Relaxed structures: Pnma SnSe(100) on Fm-3m Na2Se(111)

2 cells of SnSe(100) on 2 of Na2Se(111), with [001] along [10-1]; the film is strained by +3.4% and +0.3% in the plane and −1.1% along its normal. The learned potential PET-MAD placed the film on the substrate, for up to three pairs of terminations. DFT then relaxed up to 6 Å on each side of the interface, with the rest of the substrate held and the rest of the film rigid, and the same atoms of each slab alone.

The interface (20 Na, 26 Se and 16 Sn atoms), relaxed in r2SCAN+rVV10:
62
Lattice="4.7628 0 0 0 8.2494 0 0 0 53.76" pbc="T T F"
Na 2.386 1.377 6.819
Na 0.004 5.501 6.819
Se 0.006 2.751 7.691
Se 2.388 6.876 7.691
Na 0.01 0.006 8.713
Na 2.391 4.131 8.713
Na 4.758 2.747 10.639
Na 2.376 6.872 10.639
Se 0 0 11.614
Se 2.381 4.125 11.614
Na 2.381 1.375 12.586
Na 0 5.5 12.586
Na 0 0 14.531
Na 2.381 4.125 14.531
Se 2.381 1.375 15.503
Se 0 5.5 15.503
Na 0 2.75 16.475
Na 2.381 6.875 16.475
Na 2.381 1.375 18.42
Na 0 5.5 18.42
Se 0 2.75 19.392
Se 2.381 6.875 19.392
Na 2.386 4.128 20.354
Na 4.76 8.248 20.38
Na 0.005 2.741 22.292
Na 2.38 6.904 22.331
Se 2.421 4.13 23.247
Se 4.73 0.016 23.394
Na 0.075 5.479 24.132
Na 2.298 1.46 24.33
Sn 3.955 7.856 26.713
Sn 3.855 3.697 26.872
Se 1 1.663 27.112
Se 0.984 5.771 27.059
Se 3.365 3.728 29.537
Se 3.393 7.839 29.493
Sn 1.564 1.625 29.828
Sn 1.542 5.818 29.798
Sn 0.3 3.725 32.458
Sn 0.3 7.85 32.458
Se 3.249 1.653 32.809
Se 3.249 5.778 32.809
Se 0.868 3.716 35.169
Se 0.868 7.84 35.169
Sn 2.68 1.661 35.52
Sn 2.68 5.786 35.52
Sn 3.924 3.724 38.142
Sn 3.924 7.849 38.142
Se 0.976 1.673 38.493
Se 0.976 5.798 38.493
Se 3.357 3.736 40.852
Se 3.357 7.861 40.852
Sn 1.543 1.661 41.203
Sn 1.543 5.785 41.203
Sn 0.336 3.728 43.91
Sn 0.336 7.852 43.91
Se 3.273 1.667 44.217
Se 3.273 5.792 44.217
Se 0.899 3.731 46.593
Se 0.899 7.855 46.593
Sn 2.737 1.669 46.896
Sn 2.737 5.793 46.896

The strained slab of Pnma SnSe(100) alone (16 Se and 16 Sn atoms), relaxed in r2SCAN+rVV10:
32
Lattice="4.7628 0 0 0 8.2494 0 0 0 33.6" pbc="T T F"
Sn 3.876 3.72 6.767
Sn 3.876 7.845 6.769
Se 0.95 1.658 7.057
Se 0.95 5.782 7.058
Se 3.337 3.72 9.429
Se 3.337 7.845 9.43
Sn 1.496 1.658 9.742
Sn 1.496 5.783 9.743
Sn 0.301 3.728 12.426
Sn 0.301 7.852 12.426
Se 3.25 1.655 12.776
Se 3.25 5.78 12.776
Se 0.869 3.718 15.137
Se 0.869 7.843 15.137
Sn 2.681 1.664 15.488
Sn 2.681 5.788 15.488
Sn 3.925 3.726 18.11
Sn 3.925 7.851 18.11
Se 0.976 1.676 18.461
Se 0.976 5.8 18.461
Se 3.358 3.738 20.82
Se 3.358 7.863 20.82
Sn 1.543 1.663 21.171
Sn 1.543 5.788 21.171
Sn 0.337 3.73 23.878
Sn 0.337 7.855 23.878
Se 3.274 1.67 24.185
Se 3.274 5.794 24.185
Se 0.9 3.733 26.561
Se 0.9 7.857 26.561
Sn 2.738 1.671 26.863
Sn 2.738 5.796 26.863
